Relaxed point defects in SrIn2S4 (Fddd)

Each is one defect in a periodic cell, named by the atoms that it adds and removes. Nearby atoms may have rearranged, and its site needn't be the most stable one. Unless it was free, the lattice is the bulk crystal's, which may come from another functional.

One S vacancy (In16S31Sr8, charge +2), relaxed in r2SCAN:
55
Lattice="-6.5592 10.5486 0 -6.5592 -10.5486 0 -6.5592 0 10.6373" pbc="T T T"
S -9.746 -3.336 0.006
S -3.339 3.503 0.011
S -6.531 8.722 0
In -8.146 -5.288 0.261
In -8.72 -0.843 0.257
In -1.119 0.046 1.188
In -8.647 5.313 1.17
S -3.486 -0.011 1.836
S -6.315 5.297 1.823
S -6.478 -5.272 2.004
S -9.94 0.058 2.071
Sr -11.544 -2.526 2.744
Sr -11.485 2.687 2.661
Sr -4.923 -2.724 2.837
Sr -4.763 2.712 2.785
S -9.899 5.26 3.316
S -6.31 0.027 3.417
S -13.035 0.09 3.375
S -10.069 -5.173 3.479
In -7.747 -5.232 4.176
In -8.602 0.015 4.225
In -14.734 0.035 5.094
In -8.208 5.243 5.053
S -9.859 -8.675 5.318
S -13.171 -3.389 5.279
S -6.535 -3.387 5.344
S -9.852 -1.855 5.307
S -9.825 1.886 5.32
S -13.149 3.433 5.316
S -6.504 3.455 5.323
S -9.824 8.733 5.316
In -4.951 0.008 5.537
In -11.471 -5.19 5.569
In -11.075 0.016 6.402
In -11.931 5.266 6.48
S -9.601 5.258 7.148
S -6.659 0.03 7.248
S -13.366 0.076 7.209
S -9.78 -5.162 7.302
Sr -14.736 -2.666 7.813
Sr -14.893 2.769 7.814
Sr -8.147 -2.602 7.897
Sr -8.212 2.619 7.963
S -9.746 -0.009 8.563
S -13.197 5.286 8.657
S -13.354 -5.294 8.793
S -16.192 0.034 8.795
In -18.562 0.06 9.426
In -11.029 -5.273 9.466
In -10.997 -0.858 10.382
In -11.506 5.37 10.375
S -13.141 -8.625 10.626
S -9.903 -3.329 10.616
S -13.141 -1.967 10.633
S -16.311 3.46 10.601

One S vacancy (In16S31Sr8, charge -2), relaxed in r2SCAN:
55
Lattice="-6.5592 10.5486 0 -6.5592 -10.5486 0 -6.5592 0 10.6373" pbc="T T T"
S -9.853 3.428 0.011
S -6.796 -8.65 0.23
In -8.203 -5.295 0.237
S -6.775 8.66 0.259
In -8.115 0.007 0.699
In -8.651 5.321 1.106
S -3.547 -0.032 1.666
In -14.11 0.02 1.812
S -6.344 5.135 1.825
S -6.55 -5.106 2.009
S -11.307 0.045 2.213
Sr -11.53 -2.813 2.621
Sr -11.523 2.905 2.619
Sr -4.93 -2.509 2.679
Sr -4.938 2.436 2.68
S -9.883 5.407 3.303
S -10.086 -5.388 3.475
In -8.874 0.011 3.454
S -6.306 -0.038 3.746
In -7.78 -5.219 4.205
In -14.766 0.021 4.616
S -9.774 -1.853 4.986
S -9.741 1.862 5.014
In -8.223 5.254 5.074
S -13.112 -3.456 5.294
S -13.139 3.425 5.277
S -9.865 -8.705 5.394
S -6.561 -3.397 5.375
S -6.574 3.404 5.352
S -9.804 8.695 5.382
In -11.462 -5.327 5.578
In -4.908 -0.029 5.792
In -10.973 0.002 6.121
In -11.931 5.269 6.465
S -13.332 0.029 6.761
S -9.606 5.21 7.163
S -9.758 -5.244 7.304
S -6.387 -0.044 7.715
Sr -14.762 -2.489 7.983
Sr -8.136 -2.539 8.041
Sr -8.136 2.449 8.005
Sr -14.765 2.543 7.982
S -9.861 -0.04 8.375
S -13.212 5.276 8.632
S -13.374 -5.308 8.782
S -16.103 0.021 9.204
In -11.044 -5.261 9.467
In -18.399 0.004 10.116
In -11.449 -0.015 10.227
In -11.516 5.188 10.365
S -16.449 -3.461 10.634
S -9.864 -3.401 10.589
S -13.073 -1.87 10.552
S -13.033 1.865 10.552
S -9.834 3.398 10.613

One S vacancy (In16S31Sr8, charge +1, atomic moments summing to 0.6 μB), relaxed in r2SCAN:
55
Lattice="-6.5592 10.5486 0 -6.5592 -10.5486 0 -6.5592 0 10.6373" pbc="T T T"
S -3.294 -3.362 0.002
S -3.294 3.464 0.012
S -6.534 8.735 0.002
In -8.161 -5.262 0.252
In -8.766 -0.86 0.274
In -1.112 0.063 1.203
In -8.62 5.259 1.154
S -3.459 -0.003 1.852
S -6.282 5.228 1.852
S -6.49 -5.255 2.003
S -10.006 0.089 2.091
Sr -11.552 -2.537 2.729
Sr -11.489 2.704 2.663
Sr -4.915 -2.705 2.788
Sr -4.735 2.691 2.775
S -9.911 5.261 3.317
S -6.314 0.03 3.425
S -13.017 0.096 3.389
S -10.066 -5.172 3.491
In -7.742 -5.218 4.183
In -8.622 0.028 4.201
In -8.221 5.238 5.048
In -14.739 0.038 5.082
S -9.864 -8.666 5.32
S -13.18 -3.39 5.279
S -6.515 -3.381 5.349
S -9.854 -1.849 5.302
S -9.821 1.909 5.313
S -13.158 3.434 5.316
S -6.508 3.453 5.327
S -9.82 8.727 5.314
In -4.945 0.003 5.546
In -11.48 -5.191 5.574
In -11.051 0.036 6.419
In -11.935 5.259 6.49
S -6.667 0.032 7.237
S -13.36 0.087 7.197
S -9.601 5.273 7.153
S -9.787 -5.158 7.305
Sr -14.924 2.755 7.822
Sr -14.724 -2.638 7.855
Sr -8.152 -2.597 7.907
Sr -8.2 2.635 7.965
S -9.672 0.042 8.531
S -13.219 5.247 8.656
S -13.348 -5.279 8.793
S -16.221 0.045 8.767
In -18.569 0.075 9.419
In -11.023 -5.265 9.488
In -10.942 -0.897 10.345
In -11.509 5.317 10.379
S -13.141 -8.615 10.627
S -16.361 -3.36 10.626
S -13.15 -1.92 10.625
S -16.367 3.41 10.592

One In vacancy (In15S32Sr8, charge -3), relaxed in r2SCAN:
55
Lattice="-6.5592 10.5486 0 -6.5592 -10.5486 0 -6.5592 0 10.6373" pbc="T T T"
S -9.814 -3.419 0
S -3.317 -3.369 0.007
S -6.535 1.826 0.014
In -8.214 -0.008 0.242
In -8.181 -5.283 0.318
In -8.384 5.287 0.79
In -1.182 -0.01 1.138
S -3.512 -0.023 1.831
S -6.189 5.301 1.887
S -6.49 -5.332 2.043
S -9.887 0.005 2
Sr -11.449 -2.636 2.694
Sr -4.902 2.688 2.7
Sr -4.9 -2.824 2.797
Sr -11.473 2.7 2.75
S -9.703 5.218 3.108
S -13.033 -0.022 3.29
S -6.313 -0.01 3.448
S -9.96 -5.264 3.562
In -8.622 -0.074 4.19
In -7.584 -5.325 4.412
In -14.686 0.385 5.049
In -8.35 5.269 5.125
S -6.651 -3.273 5.246
S -13.326 3.086 5.23
S -9.673 8.845 5.23
S -13.146 -3.437 5.297
S -9.938 -1.844 5.334
S -9.786 1.846 5.292
S -6.583 3.429 5.298
S -10.051 -8.643 5.392
In -11.493 -5.28 5.546
In -4.951 -0.095 5.561
In -11.064 0.061 6.463
S -13.378 0.029 7.182
S -9.663 5.261 7.157
S -9.841 -5.238 7.338
S -6.646 -0.015 7.303
Sr -8.119 -2.714 7.832
Sr -14.849 -2.746 7.871
Sr -8.277 2.726 7.921
Sr -14.696 2.783 7.943
S -9.774 -0.005 8.627
S -16.168 0.02 8.79
S -13.354 -5.288 8.857
S -13.508 5.31 9.01
In -18.5 0.029 9.471
In -11.045 -5.267 9.568
In -11.487 5.294 10.31
In -11.456 -0.048 10.377
S -13.159 -8.674 10.615
S -13.14 -1.868 10.612
S -16.395 3.377 10.614
S -9.852 3.428 10.634
S -13.083 8.693 10.628

One In vacancy (In15S32Sr8, charge -2, atomic moments summing to 0.6 μB), relaxed in r2SCAN:
55
Lattice="-6.5592 10.5486 0 -6.5592 -10.5486 0 -6.5592 0 10.6373" pbc="T T T"
S -6.544 1.835 0.018
In -8.219 -0.001 0.246
In -8.209 -5.273 0.333
In -8.408 5.279 0.774
In -1.188 -0.009 1.143
S -3.519 -0.026 1.83
S -6.223 5.297 1.914
S -6.496 -5.305 2.041
S -9.9 0.027 1.994
Sr -11.45 -2.622 2.681
Sr -11.491 2.695 2.729
Sr -4.903 2.67 2.687
Sr -4.869 -2.794 2.752
S -9.724 5.23 3.107
S -13.032 -0.017 3.292
S -9.952 -5.256 3.543
S -6.316 -0.043 3.46
In -8.634 -0.019 4.171
In -7.596 -5.376 4.391
In -14.684 0.357 5.048
In -8.279 5.283 5.041
S -9.686 8.83 5.243
S -13.115 -3.425 5.302
S -6.592 -3.36 5.329
S -9.856 -1.865 5.319
S -9.806 1.859 5.31
S -13.298 3.088 5.256
S -6.57 3.43 5.305
S -10.027 -8.639 5.38
In -11.469 -5.28 5.536
In -4.94 -0.074 5.57
In -11.033 0.018 6.462
S -9.601 5.292 7.121
S -13.353 0.028 7.17
S -9.841 -5.234 7.338
S -6.642 -0.035 7.306
Sr -8.151 -2.702 7.936
Sr -14.811 -2.646 7.889
Sr -8.249 2.64 7.938
Sr -14.7 2.775 7.961
S -9.774 -0.023 8.637
S -13.431 -5.281 8.828
S -16.169 0.038 8.79
S -13.512 5.306 9.017
In -11.087 -5.27 9.528
In -18.499 0.023 9.478
In -11.468 -0.038 10.379
In -11.515 5.296 10.356
S -13.164 -8.676 10.615
S -16.394 -3.414 10.625
S -9.912 -3.381 10.624
S -13.148 -1.863 10.613
S -16.443 3.387 10.605
S -9.865 3.434 10.621
S -13.092 8.69 10.635

One interstitial S atom (In16S33Sr8, charge -2), relaxed in r2SCAN:
57
Lattice="-6.5592 10.5486 0 -6.5592 -10.5486 0 -6.5592 0 10.6373" pbc="T T T"
S -6.602 -8.787 0.038
S -6.55 8.593 0.02
S -9.821 -3.506 0.057
S -6.538 1.778 0.052
S -3.213 -3.448 0.197
S -6.619 -1.906 0.171
S -3.305 3.335 0.15
In -8.239 -0.024 0.294
In -8.192 -5.368 0.386
In -1.23 -0.114 1.154
In -8.684 5.124 1.191
S -3.537 -0.084 1.914
S -6.347 5.19 1.874
S -9.95 0.068 2
S -6.589 -5.353 2.188
Sr -11.497 -2.624 2.624
Sr -11.58 2.586 2.705
Sr -4.927 -2.798 2.76
Sr -4.886 2.662 2.835
S -13.089 -0.023 3.33
S -9.956 5.04 3.368
S -6.333 0.017 3.528
S -10.171 -5.206 3.645
In -8.675 0.063 4.173
In -7.872 -5.312 4.391
S -13.433 -3.367 4.94
In -14.772 -0.125 5.075
In -8.231 5.133 5.063
S -9.701 -1.944 5.151
S -9.84 -8.792 5.366
S -6.536 -3.46 5.415
S -13.135 3.347 5.387
S -9.907 8.624 5.366
S -9.939 1.704 5.479
S -6.401 3.565 5.547
In -4.963 -0.057 5.636
In -11.502 -4.814 5.85
In -11.912 5.202 6.52
In -11.011 -0.419 6.621
S -13.374 0.001 7.143
S -9.542 -5.58 7.246
S -9.583 5.194 7.193
S -6.658 -0.102 7.366
S -11.492 -2.986 7.743
Sr -14.461 -2.766 7.992
Sr -8.391 -2.783 8.001
Sr -8.2 2.517 8.008
Sr -14.712 2.566 8.069
S -13.152 5.211 8.706
S -16.161 -0.105 8.831
S -9.731 -0.027 8.766
S -13.383 -5.526 8.972
In -10.954 -5.087 9.325
In -18.49 -0.081 9.525
In -11.483 5.195 10.448
In -11.476 -0.114 10.455
S -16.479 3.408 10.577

One interstitial S atom (In16S33Sr8, charge -1, atomic moments summing to 0.6 μB), relaxed in r2SCAN:
57
Lattice="-6.5592 10.5486 0 -6.5592 -10.5486 0 -6.5592 0 10.6373" pbc="T T T"
S -6.595 -8.768 0.05
S -6.542 8.598 0.048
S -9.809 -3.496 0.065
S -6.554 1.801 0.057
S -3.337 3.349 0.063
S -3.231 -3.447 0.159
S -6.603 -1.882 0.157
In -8.201 -5.389 0.334
In -8.246 -0.009 0.313
In -1.211 -0.097 1.171
In -8.668 5.155 1.197
S -3.525 -0.091 1.918
S -6.336 5.219 1.886
S -9.935 0.03 2.039
S -6.513 -5.361 2.071
Sr -11.456 -2.632 2.67
Sr -11.529 2.572 2.722
Sr -4.929 2.568 2.707
Sr -4.912 -2.774 2.752
S -13.079 -0.053 3.352
S -9.923 5.13 3.385
S -10.082 -5.33 3.5
S -6.337 -0.071 3.535
In -8.668 0.004 4.223
In -7.771 -5.321 4.253
In -14.772 -0.021 5.085
In -8.235 5.164 5.116
S -9.764 -1.967 5.23
S -13.134 -3.525 5.291
S -9.905 -8.758 5.355
S -6.547 -3.46 5.372
S -6.559 3.336 5.36
S -13.143 3.357 5.375
S -9.816 8.636 5.359
S -9.924 1.715 5.461
In -11.457 -5.36 5.6
In -4.952 -0.096 5.634
In -11.933 5.221 6.517
In -11.039 -0.326 6.633
S -13.404 0.083 7.162
S -9.604 5.204 7.21
S -9.703 -5.461 7.276
S -6.645 -0.114 7.368
Sr -14.532 -2.701 8.042
S -11.533 -2.708 8
Sr -8.393 -2.713 8.018
Sr -8.221 2.506 8.007
Sr -14.756 2.625 8.061
S -13.197 5.254 8.692
S -9.72 0.021 8.78
S -13.395 -5.496 8.889
S -16.169 -0.06 8.851
In -11.028 -5.129 9.419
In -18.499 -0.077 9.54
In -11.504 5.239 10.427
In -11.469 -0.074 10.46
S -16.463 3.413 10.612

One interstitial Sr atom (In16S32Sr9, charge +2), relaxed in r2SCAN:
57
Lattice="-6.5592 10.5486 0 -6.5592 -10.5486 0 -6.5592 0 10.6373" pbc="T T T"
S -9.756 -3.471 0.061
S -6.644 -1.81 0.064
In -8.146 -5.444 0.186
In -8.253 0.167 0.187
In -1.223 0.071 1.09
In -8.616 5.197 1.09
S -3.529 -0.008 1.824
S -6.31 5.274 1.825
S -6.574 -5.2 2.045
S -9.82 -0.076 2.049
Sr -8.201 -2.64 2.554
Sr -11.479 2.633 2.606
Sr -4.498 -2.751 2.708
Sr -11.901 -2.532 2.708
Sr -4.918 2.635 2.657
S -13.11 0.119 3.294
S -9.848 5.145 3.293
S -10.052 -5.16 3.475
S -6.346 -0.121 3.475
In -7.79 -5.524 4.3
In -8.606 0.243 4.304
In -14.755 0.061 5.071
In -8.202 5.207 5.069
S -6.586 -3.487 5.215
S -9.812 -1.793 5.213
S -9.883 -8.675 5.299
S -13.163 -3.437 5.338
S -6.514 3.394 5.299
S -9.795 8.705 5.339
S -9.912 1.969 5.382
S -13.044 3.301 5.379
In -11.474 -5.258 5.576
In -4.924 -0.022 5.575
In -11.056 0.001 6.46
In -11.901 5.27 6.46
S -13.372 0.005 7.158
S -9.585 5.264 7.157
S -9.743 -5.242 7.271
S -6.653 -0.034 7.271
Sr -14.761 -2.64 7.999
Sr -8.197 -2.641 7.951
Sr -8.211 2.56 7.971
Sr -14.747 2.71 7.968
S -9.805 -0.083 8.626
S -13.153 5.346 8.626
S -13.323 -5.313 8.764
S -16.194 0.034 8.765
In -10.996 -5.304 9.455
In -18.52 0.026 9.456
In -11.482 -0.005 10.378
In -11.477 5.272 10.38
S -13.13 -8.631 10.605
S -9.812 -3.453 10.624
S -13.076 1.901 10.605
S -16.386 3.35 10.603
S -9.88 3.368 10.605
S -13.144 8.724 10.623

One interstitial In atom (In17S32Sr8, charge +3), relaxed in r2SCAN:
57
Lattice="-6.5592 10.5486 0 -6.5592 -10.5486 0 -6.5592 0 10.6373" pbc="T T T"
S -6.601 -8.58 0.048
S -3.305 -3.474 0.037
S -6.495 1.997 0.036
S -9.801 3.304 0.043
S -3.35 3.267 0.026
S -6.535 8.748 0.04
In -8.129 -5.621 0.061
In -8.265 0.326 0.066
In -1.189 0.06 1.165
In -8.65 5.211 1.159
In -8.197 -2.648 1.477
S -3.505 -0.008 1.881
S -6.334 5.279 1.879
S -6.88 -4.683 2.05
S -9.509 -0.614 2.055
Sr -4.586 -2.68 2.839
Sr -11.811 -2.599 2.839
Sr -11.482 2.641 2.769
Sr -4.921 2.636 2.792
S -13.01 0.095 3.323
S -9.944 5.177 3.319
S -10.146 -5.166 3.505
S -6.251 -0.111 3.505
In -7.935 -5.154 4.466
In -8.459 -0.134 4.474
In -14.696 0.114 5.069
In -8.257 5.165 5.064
S -9.817 1.785 5.242
S -13.14 3.476 5.243
S -9.846 -8.648 5.329
S -13.224 -3.473 5.35
S -6.555 3.37 5.323
S -9.728 8.75 5.345
S -6.509 -3.357 5.391
S -9.892 -1.925 5.397
In -11.53 -5.282 5.617
In -4.868 0.003 5.616
In -11.052 -0.016 6.491
In -11.908 5.285 6.488
S -13.366 0.087 7.182
S -9.592 5.191 7.173
S -9.738 -5.242 7.261
S -6.658 -0.036 7.263
Sr -14.761 -2.64 7.863
Sr -8.207 2.516 7.877
Sr -14.756 2.755 7.886
Sr -8.2 -2.641 8.064
S -13.261 -5.372 8.73
S -9.772 -0.031 8.654
S -16.257 0.091 8.738
S -13.186 5.297 8.653
In -10.943 -5.351 9.468
In -18.577 0.077 9.471
S -16.319 -3.608 10.407
S -13.191 -1.681 10.408
In -11.383 0.18 10.432
In -11.574 5.092 10.431

One interstitial In atom (In17S32Sr8, charge +2, atomic moments summing to 0.6 μB), loosely relaxed in r2SCAN:
57
Lattice="-6.5592 10.5486 0 -6.5592 -10.5486 0 -6.5592 0 10.6373" pbc="T T T"
S -6.601 -8.642 0.022
S -3.308 -3.459 0.032
S -9.811 3.332 0.019
S -6.542 8.701 0.03
In -8.14 -5.573 0.108
In -8.268 0.274 0.104
In -1.201 0.015 1.152
In -8.651 5.222 1.151
In -8.2 -2.643 1.864
S -3.52 -0.034 1.869
S -6.331 5.274 1.867
S -6.657 -5.039 1.996
S -9.745 -0.261 1.996
Sr -11.488 2.622 2.693
Sr -4.924 2.622 2.737
Sr -4.655 -2.718 2.809
Sr -11.748 -2.592 2.805
S -13.059 0.068 3.33
S -9.91 5.169 3.33
S -10.109 -5.213 3.496
S -6.304 -0.094 3.493
In -7.823 -5.275 4.299
In -8.586 -0.024 4.306
In -14.738 0.066 5.078
In -8.229 5.182 5.077
S -9.87 -8.675 5.32
S -6.523 -3.42 5.33
S -9.884 -1.884 5.328
S -9.855 1.844 5.298
S -13.117 3.402 5.295
S -6.54 3.37 5.32
S -13.186 -3.467 5.354
S -9.781 8.715 5.351
In -11.495 -5.291 5.605
In -4.915 -0.013 5.601
In -11.056 -0.018 6.48
In -11.912 5.26 6.479
S -13.375 0.044 7.18
S -9.594 5.207 7.179
S -9.752 -5.247 7.292
S -6.657 -0.053 7.289
Sr -14.767 -2.652 7.918
Sr -8.214 2.509 7.912
Sr -14.756 2.74 7.91
Sr -8.204 -2.652 8.006
S -13.298 -5.368 8.733
S -9.794 -0.07 8.655
S -16.231 0.064 8.735
S -13.176 5.312 8.653
In -10.983 -5.333 9.48
In -18.546 0.028 9.479
In -11.431 0.078 10.423
In -11.537 5.168 10.422
S -16.298 -3.557 10.562
S -13.229 -1.747 10.551
S -13.055 1.951 10.627
S -9.911 3.297 10.623

S in place of one Sr atom (In16S33Sr7, charge +2), loosely relaxed in r2SCAN:
56
Lattice="-6.5592 10.5486 0 -6.5592 -10.5486 0 -6.5592 0 10.6373" pbc="T T T"
S -6.512 -8.649 0.045
S -6.489 1.855 0.017
S -6.595 8.689 0.024
In -8.259 -5.214 0.069
S -3.685 -3.497 0.142
S -3.283 3.443 0.062
In -8.255 0.201 0.367
In -1.146 0.043 1.219
S -5.394 -3.003 1.352
In -8.699 5.145 1.366
S -6.485 -4.704 1.839
S -3.465 -0.053 1.917
S -6.342 5.314 1.852
S -9.887 -0.01 2.083
Sr -11.526 -2.557 2.683
Sr -11.426 2.533 2.773
Sr -4.862 2.613 2.793
S -13.011 0.025 3.395
S -6.331 -0.023 3.429
S -10.004 5.157 3.4
S -10.055 -5.198 3.474
In -8.583 0 4.266
In -7.98 -5.036 4.65
In -14.729 -0.049 5.111
In -8.241 5.209 5.066
S -13.169 3.53 5.207
S -13.196 -3.426 5.276
S -9.816 -1.896 5.34
S -6.518 3.417 5.331
S -9.759 8.632 5.337
S -9.839 -8.755 5.363
S -6.476 -3.314 5.42
S -9.846 1.838 5.388
In -4.905 -0.149 5.467
In -11.52 -5.216 5.561
In -11.018 -0.059 6.5
In -11.89 5.296 6.469
S -13.322 -0.019 7.235
S -9.587 5.173 7.193
S -9.743 -5.197 7.268
S -6.516 0.003 7.309
Sr -14.897 -2.656 7.829
Sr -8.03 -2.551 7.882
Sr -8.155 2.507 7.949
Sr -14.709 2.648 7.87
S -13.218 5.253 8.631
S -13.345 -5.316 8.708
S -9.695 -0.077 8.652
S -16.097 -0.001 8.898
In -11.045 -5.528 9.368
In -18.471 -0.009 9.524
In -11.546 5.271 10.376
S -16.453 -3.392 10.547
S -12.956 -1.88 10.518
In -11.226 0.225 10.463
S -16.304 3.374 10.626

S in place of one Sr atom (In16S33Sr7, charge +4), loosely relaxed in r2SCAN:
56
Lattice="-6.5592 10.5486 0 -6.5592 -10.5486 0 -6.5592 0 10.6373" pbc="T T T"
S -9.654 -3.287 0.027
In -4.791 0.25 0.014
S -3.194 3.527 0.035
In -8.099 -5.189 0.17
In -8.315 0.289 0.324
S -3.663 -3.656 0.398
In -8.134 4.863 0.449
In -1.123 0.084 1.113
S -6.534 -1.26 1.565
S -6.26 5.382 1.822
S -6.285 -5.308 2.047
S -10.055 0.113 1.97
S -3.365 0.23 1.97
S -4.48 -4.115 2.249
Sr -11.526 -2.482 2.625
Sr -4.774 2.786 2.718
Sr -11.619 2.479 2.767
S -9.767 4.958 3.023
S -6.454 0.058 3.213
S -13.056 -0.006 3.336
S -10.056 -5.124 3.471
In -8.824 0.036 4.123
In -7.893 -5.075 4.473
In -14.786 -0.059 5.011
In -8.265 5.392 5.091
S -6.624 3.509 5.232
S -9.769 8.538 5.187
S -9.974 -8.828 5.311
S -13.176 -3.348 5.282
S -9.875 -1.855 5.305
S -13.239 3.483 5.316
S -6.471 -3.342 5.394
In -4.909 -0.29 5.43
S -9.902 1.876 5.371
In -11.524 -5.185 5.555
In -11.091 -0.03 6.517
In -11.994 5.265 6.512
S -13.42 -0.024 7.149
S -6.609 0.02 7.145
S -9.671 5.209 7.152
S -9.773 -5.153 7.3
Sr -14.946 -2.61 7.799
Sr -8.111 -2.487 7.814
Sr -14.837 2.575 7.791
Sr -8.239 2.522 7.948
S -13.376 -5.202 8.708
S -9.906 -0.148 8.742
S -16.127 -0.045 8.839
S -13.245 5.371 8.823
In -11.104 -5.523 9.353
In -18.513 -0.006 9.379
In -11.339 5.437 10.403
S -13.058 -8.63 10.531
S -13.126 1.998 10.549
S -16.411 3.261 10.499
S -13.182 8.714 10.554

S in place of one Sr atom (In16S33Sr7, charge -2), loosely relaxed in r2SCAN:
56
Lattice="-6.5592 10.5486 0 -6.5592 -10.5486 0 -6.5592 0 10.6373" pbc="T T T"
S -6.534 -8.694 0.048
S -6.492 -1.691 0.024
S -6.49 8.67 0.01
In -8.195 -5.299 0.268
In -8.01 0.292 0.388
In -8.596 5.249 1.136
In -1.14 -0.043 1.178
S -3.408 -0.123 1.931
S -9.947 -0.002 1.946
S -6.317 5.288 1.873
S -6.472 -5.281 1.99
S -6.467 1.279 2.294
Sr -4.834 -2.736 2.585
Sr -11.485 -2.644 2.637
Sr -11.479 2.642 2.658
S -9.875 5.211 3.319
S -10.033 -5.209 3.44
S -12.983 0.006 3.352
S -6.444 -0.291 3.691
In -7.746 -5.204 4.166
In -8.858 -0.027 4.169
In -14.723 0.006 5.036
In -8.182 5.191 5.075
S -9.761 -8.653 5.337
S -13.124 -3.485 5.294
S -6.516 -3.35 5.308
S -13.105 3.474 5.308
S -9.936 -1.885 5.394
S -9.873 1.865 5.381
S -9.835 8.732 5.351
In -11.451 -5.377 5.471
S -6.566 3.359 5.487
In -4.83 0.125 5.691
In -11.925 5.328 6.498
In -11.027 0 6.615
S -13.38 -0.005 7.142
S -9.592 5.288 7.149
S -9.783 -5.202 7.267
S -6.552 -0.009 7.386
Sr -14.793 2.737 7.858
Sr -8.173 -2.61 8.001
Sr -8.167 2.593 8.019
Sr -14.742 -2.603 8.064
S -9.724 -0.03 8.731
S -13.169 5.378 8.659
S -13.328 -5.246 8.829
S -16.082 0.061 8.912
In -10.992 -5.266 9.462
In -18.397 0.004 9.571
S -12.971 2.079 10.048
S -9.729 3.352 10.546
In -11.508 5.055 10.455
S -16.437 -3.505 10.629
S -9.806 -3.425 10.632
In -11.39 0.242 10.569
S -16.374 3.406 10.613

S in place of one Sr atom (In16S33Sr7, charge -4), loosely relaxed in r2SCAN:
56
Lattice="-6.5592 10.5486 0 -6.5592 -10.5486 0 -6.5592 0 10.6373" pbc="T T T"
S -3.234 -3.439 0.03
S -6.57 1.842 0.025
S -9.64 -3.631 0.14
S -6.606 8.855 0.168
In -8.167 -0.052 0.269
In -8.188 -5.802 0.408
In -8.583 5.235 1.177
In -7.554 -9.976 1.352
S -6.205 -4.998 1.722
S -3.411 -0.042 1.791
S -6.225 5.288 1.804
S -9.841 -0.1 1.985
S -8.308 -7.604 2.305
Sr -11.411 -2.604 2.654
Sr -4.779 -2.641 2.651
Sr -4.648 2.705 2.652
S -9.791 5.341 3.338
S -12.926 -0.073 3.454
S -6.262 0.013 3.461
S -9.958 -5.094 3.628
In -7.452 -5.709 3.84
In -8.618 0.019 4.136
In -8.121 5.324 5.047
S -6.546 -3.561 5.097
In -14.678 0.029 5.093
S -9.831 -1.83 5.331
S -9.689 1.885 5.344
S -6.45 3.469 5.29
S -9.745 8.684 5.331
S -9.849 -8.739 5.445
S -13.046 -3.389 5.423
In -4.897 -0.082 5.552
S -13.035 3.315 5.566
In -11.347 -5.227 5.652
In -11.018 0.09 6.397
In -11.898 5.312 6.415
S -9.556 5.299 7.111
S -13.317 0.016 7.208
S -6.601 -0.219 7.251
S -9.888 -5.25 7.551
Sr -8.145 2.532 7.855
Sr -8.312 -2.669 8.002
Sr -14.74 2.777 8.034
Sr -14.654 -2.721 8.086
S -9.757 -0.052 8.588
S -13.165 5.505 8.602
S -16.119 -0.098 8.802
S -13.412 -5.397 8.857
In -18.474 -0.111 9.448
In -11.193 -5.381 9.863
S -10.131 3.298 10.106
S -12.949 -8.608 10.267
In -11.463 5.352 10.3
In -11.375 0.093 10.382
S -12.997 -1.816 10.582
S -16.221 3.369 10.635

S in place of one Sr atom (In16S33Sr7, charge +3, atomic moments summing to 0.7 μB), loosely relaxed in r2SCAN:
56
Lattice="-6.5592 10.5486 0 -6.5592 -10.5486 0 -6.5592 0 10.6373" pbc="T T T"
S -9.693 -3.331 0.036
In -8.181 -5.302 0.299
In -8.387 0.298 0.311
S -3.233 -3.693 0.353
In -8.052 4.688 0.398
In -1.142 0.069 1.107
S -6.57 -1.202 1.533
S -6.244 5.325 1.82
S -6.452 -5.339 1.987
S -10.12 0.14 1.965
S -3.394 0.212 1.954
S -3.82 -3.801 2.302
Sr -11.53 -2.52 2.622
Sr -11.698 2.578 2.734
Sr -4.714 2.825 2.756
S -9.653 4.997 3.061
S -6.484 0.105 3.19
S -13.07 0.002 3.328
S -10.058 -5.101 3.557
In -7.707 -5.082 4.142
In -8.858 0.07 4.099
In -14.79 -0.073 5.016
In -8.192 5.307 5.123
S -9.765 8.524 5.202
S -10.003 -8.875 5.309
S -13.169 -3.371 5.32
S -9.907 -1.809 5.299
S -9.908 1.924 5.343
S -13.265 3.474 5.315
S -6.527 3.476 5.327
S -6.514 -3.336 5.405
In -4.952 -0.346 5.408
In -11.466 -5.166 5.642
In -11.116 0.026 6.496
In -12.027 5.262 6.48
S -6.645 -0.008 7.128
S -9.692 5.195 7.135
S -13.44 -0.014 7.154
S -9.818 -5.13 7.458
Sr -14.946 -2.669 7.829
Sr -8.168 -2.518 7.808
Sr -14.923 2.604 7.75
Sr -8.245 2.545 7.958
S -9.935 -0.107 8.722
S -13.431 -5.205 8.803
S -16.158 -0.076 8.814
S -13.264 5.365 8.797
In -18.543 -0.029 9.354
In -11.167 -5.459 9.521
In -11.365 5.427 10.371
S -13.09 -8.657 10.507
S -13.218 2.023 10.517
S -16.476 3.22 10.528
In -11.373 0.341 10.629
S -9.876 3.451 10.601
S -13.199 8.703 10.551
